Relaxed structures: Fm-3m CoSi2(111) on R-3m Bi2Te3(0001)

4 cells of CoSi2(111) on 3 of Bi2Te3(0001), with [1-10] along [10-10]; the film is strained by +1.4% and +1.4% in the plane and −0.8% along its normal. The learned potential PET-MAD placed the film on the substrate, for up to three pairs of terminations. DFT then relaxed up to 6 Å on each side of the interface, with the rest of the substrate held and the rest of the film rigid, and the same atoms of each slab alone.

The interface (18 Bi, 16 Co, 32 Si and 27 Te atoms), relaxed in r2SCAN+rVV10:
93
Lattice="0 7.6092 0 -6.5898 -3.8046 0 0 0 56" pbc="T T F"
Te -6.583 -3.8 7.275
Te -4.386 0.005 7.275
Te -2.189 3.81 7.275
Bi -4.386 -2.531 8.982
Bi -6.583 1.273 8.982
Bi -2.19 1.273 8.982
Te -6.586 -1.264 11.046
Te -2.193 -1.264 11.046
Te -4.39 2.54 11.046
Bi -4.393 0 13.083
Bi 0 0 13.083
Bi -2.197 3.805 13.083
Te -4.393 -2.536 14.802
Te -2.197 1.268 14.802
Te 0 5.073 14.802
Te -2.197 -1.268 17.814
Te -4.393 2.536 17.814
Te 0 2.536 17.814
Bi -4.393 0 19.533
Bi 0 0 19.533
Bi -2.197 3.805 19.533
Te -4.393 -2.536 21.572
Te -2.197 1.268 21.572
Te 0 5.073 21.572
Bi -2.197 -1.268 23.61
Bi -4.393 2.536 23.61
Bi 0 2.536 23.61
Te -4.393 0 25.329
Te 0 0 25.329
Te -2.197 3.805 25.329
Te -4.393 -2.536 28.341
Te -2.197 1.268 28.341
Te 0 5.073 28.341
Bi -2.197 -1.268 30.06
Bi -4.393 2.536 30.06
Bi 0 2.536 30.06
Te -4.399 -0.067 32.125
Te -0.042 0.026 32.12
Te -2.138 3.819 32.124
Bi -6.518 1.218 34.165
Bi -2.191 1.35 34.151
Bi -4.466 5.026 34.158
Te -2.195 6.331 35.802
Te -6.587 -1.278 35.887
Te -4.385 2.517 36.143
Si -5.489 0.482 38.467
Si -2.087 2.455 38.466
Si -5.495 4.417 38.464
Si -2.161 6.255 38.468
Co -4.357 2.447 38.844
Co -4.363 -1.36 39.077
Co -1.063 0.554 39.073
Co -1.059 4.353 39.077
Si -3.268 0.557 39.734
Si -6.538 2.453 39.736
Si -3.267 4.336 39.735
Si -6.555 -1.354 39.834
Si -4.357 2.445 41.241
Si -4.36 -1.357 41.341
Si -1.059 0.547 41.34
Si -1.06 4.347 41.341
Co -3.264 0.562 42.027
Co -6.533 2.451 42.028
Co -3.265 4.336 42.028
Co -6.551 -1.353 42.09
Si -5.446 0.558 42.772
Si -2.165 2.451 42.772
Si -5.448 4.347 42.773
Si -2.157 6.256 42.766
Si -6.551 -1.358 44.337
Si -3.257 0.545 44.337
Si -6.551 2.447 44.337
Si -3.257 4.349 44.337
Co -5.455 0.544 45.075
Co -2.16 2.446 45.075
Co -5.455 4.348 45.075
Co -2.16 6.251 45.075
Si -4.354 -1.357 45.821
Si -1.06 0.545 45.821
Si -4.354 2.447 45.821
Si -1.06 4.35 45.821
Si -5.455 0.539 47.374
Si -2.16 2.441 47.374
Si -5.455 4.343 47.374
Si -2.16 6.245 47.374
Co -4.357 -1.366 48.112
Co -1.062 0.536 48.112
Co -4.357 2.439 48.112
Co -1.062 4.341 48.112
Si -6.554 -1.362 48.714
Si -3.259 0.54 48.714
Si -6.554 2.443 48.714
Si -3.259 4.345 48.714

The strained slab of Fm-3m CoSi2(111) alone (16 Co and 32 Si atoms), relaxed in r2SCAN+rVV10:
48
Lattice="0 7.6092 0 -6.5898 -3.8046 0 0 0 24" pbc="T T F"
Si -5.444 0.538 6.861
Si -2.149 2.44 6.861
Si -5.444 4.342 6.861
Si -2.149 6.245 6.861
Co -4.345 -1.363 7.476
Co -1.05 0.539 7.476
Co -4.345 2.441 7.476
Co -1.05 4.343 7.476
Si -6.541 -1.363 8.192
Si -3.246 0.539 8.192
Si -6.541 2.442 8.192
Si -3.246 4.344 8.192
Si -4.345 -1.366 9.748
Si -1.05 0.536 9.748
Si -4.345 2.438 9.748
Si -1.05 4.341 9.748
Co -6.539 -1.362 10.494
Co -3.244 0.54 10.494
Co -6.539 2.442 10.494
Co -3.244 4.345 10.494
Si -5.439 0.543 11.204
Si -2.144 2.445 11.204
Si -5.439 4.347 11.204
Si -2.144 6.25 11.204
Si -6.543 -1.373 12.779
Si -3.248 0.53 12.779
Si -6.543 2.432 12.779
Si -3.248 4.334 12.779
Co -5.447 0.529 13.516
Co -2.152 2.431 13.516
Co -5.447 4.333 13.516
Co -2.152 6.236 13.516
Si -4.346 -1.372 14.262
Si -1.051 0.53 14.262
Si -4.346 2.432 14.262
Si -1.051 4.335 14.262
Si -5.447 0.523 15.816
Si -2.152 2.426 15.816
Si -5.447 4.328 15.816
Si -2.152 6.23 15.816
Co -4.349 -1.381 16.554
Co -1.054 0.521 16.554
Co -4.349 2.423 16.554
Co -1.054 4.326 16.554
Si -6.546 -1.377 17.155
Si -3.251 0.525 17.155
Si -6.546 2.427 17.155
Si -3.251 4.33 17.155
